Relaxed structures: InAs/In0.5Al0.5As0.875Sb0.125 on In0.75Al0.25As(001)

Each layer is strained to the substrate's lattice, and an alloy is one quasirandom cell.

Bulk In0.5Al0.5As0.875Sb0.125, strained in its (001) plane (8 Al, 14 As, 8 In and 2 Sb atoms), relaxed in r2SCAN+rVV10:
32
Lattice="8.4584 0 0 0 8.4584 0 0 0 11.7325" pbc="T T T"
Al 4.102 4.266 0.603
Al 0.143 4.378 0.674
Al 4.187 8.417 0.694
In 0.021 8.334 0.759
Sb 6.337 4.242 2.003
As 2.142 4.366 2.119
As 6.21 8.438 2.116
As 2.237 8.344 2.219
In 2.147 2.149 3.617
Al 2.159 6.328 3.638
In 6.307 2.065 3.7
In 6.292 6.384 3.727
As 0.124 6.357 5.048
As 0.019 2.097 5.162
As 4.092 6.237 5.159
As 4.207 2.209 5.271
Al 4.197 4.273 6.637
In 4.187 8.405 6.642
In 0.039 4.262 6.652
In 0.057 8.42 6.677
As 6.226 4.357 8.042
As 2.245 4.245 8.156
As 6.333 8.337 8.153
As 2.143 8.437 8.264
Al 2.245 2.123 9.482
In 6.214 2.147 9.51
Al 2.156 6.328 9.557
Al 6.304 6.313 9.562
As 0.015 6.262 10.846
Sb 0.107 2.195 10.973
As 4.213 6.359 10.97
As 4.096 2.095 11.088

A superlattice of the two layers (12 Al, 45 As, 36 In and 3 Sb atoms), relaxed in r2SCAN:
96
Lattice="8.4584 0 0 0 8.4584 0 0 0 36.2186" pbc="T T T"
In 0.017 4.253 0.729
In 4.206 4.239 0.799
In 0.044 8.439 0.772
In 4.18 8.457 0.801
As 2.091 4.228 2.342
As 6.359 4.247 2.294
As 6.349 8.444 2.287
As 2.103 0.002 2.382
In 6.349 2.113 3.838
In 2.102 2.126 3.905
In 2.107 6.333 3.902
In 6.346 6.348 3.87
As 4.243 2.118 5.418
As 8.437 2.117 5.434
As 4.236 6.341 5.431
As 8.447 6.342 5.44
In 4.232 0.004 6.978
In 8.453 0.002 6.984
In 4.233 4.227 6.983
In 8.451 4.228 6.989
As 2.113 0.001 8.532
As 6.342 -0.001 8.536
As 2.114 4.229 8.537
As 6.342 4.229 8.54
In 2.111 2.112 10.09
In 6.348 2.114 10.084
In 2.112 6.347 10.093
In 6.346 6.344 10.087
As 4.235 2.109 11.629
As 8.454 2.117 11.646
As 4.235 6.349 11.639
As 8.452 6.341 11.651
In 4.253 0.004 13.192
In 8.438 0.003 13.199
In 4.235 4.224 13.173
In 8.454 4.227 13.21
As 2.12 0.003 14.707
As 2.135 4.224 14.731
As 6.343 0.014 14.79
As 6.325 4.216 14.755
In 2.137 2.097 16.266
In 6.32 6.328 16.309
In 2.141 6.359 16.254
In 6.322 2.132 16.358
As 0.047 2.184 17.837
As 0.028 6.275 17.798
As 4.182 2.09 17.924
As 4.204 6.369 17.889
Al 0.14 4.243 19.17
Al 4.112 4.244 19.182
In 0.022 8.443 19.312
Al 4.204 8.443 19.284
Sb 6.359 4.219 20.554
As 6.226 0.003 20.693
As 2.122 4.32 20.652
As 2.232 8.371 20.774
In 2.154 2.148 22.201
Al 2.143 6.316 22.153
In 6.305 2.075 22.286
In 6.32 6.376 22.261
As 0.136 6.354 23.602
As 0.022 2.097 23.738
As 4.094 6.231 23.671
As 4.208 2.208 23.85
In 0.043 4.266 25.214
Al 4.197 4.284 25.183
In 0.06 8.414 25.239
In 4.188 8.387 25.189
As 6.222 4.361 26.591
As 2.253 4.25 26.708
As 6.33 8.332 26.709
As 2.149 8.434 26.821
Al 2.25 2.127 28.033
In 6.211 2.151 28.062
Al 2.159 6.324 28.112
Al 6.3 6.308 28.114
As 0.015 6.249 29.387
Sb 0.11 2.21 29.521
As 4.213 6.355 29.525
As 4.094 2.099 29.647
Al 4.098 4.271 30.9
Al 0.142 4.387 30.972
In 0.019 8.331 31.008
Al 4.183 8.413 30.974
Sb 6.333 4.252 32.305
As 2.142 4.38 32.424
As 6.221 8.43 32.369
As 2.217 8.331 32.481
In 2.125 2.132 33.873
Al 2.151 6.35 33.949
In 6.325 2.043 33.961
In 6.292 6.407 34.019
As 0.02 2.097 35.445
As 0.111 6.367 35.366
As 4.201 2.117 35.483
As 4.098 6.349 35.459
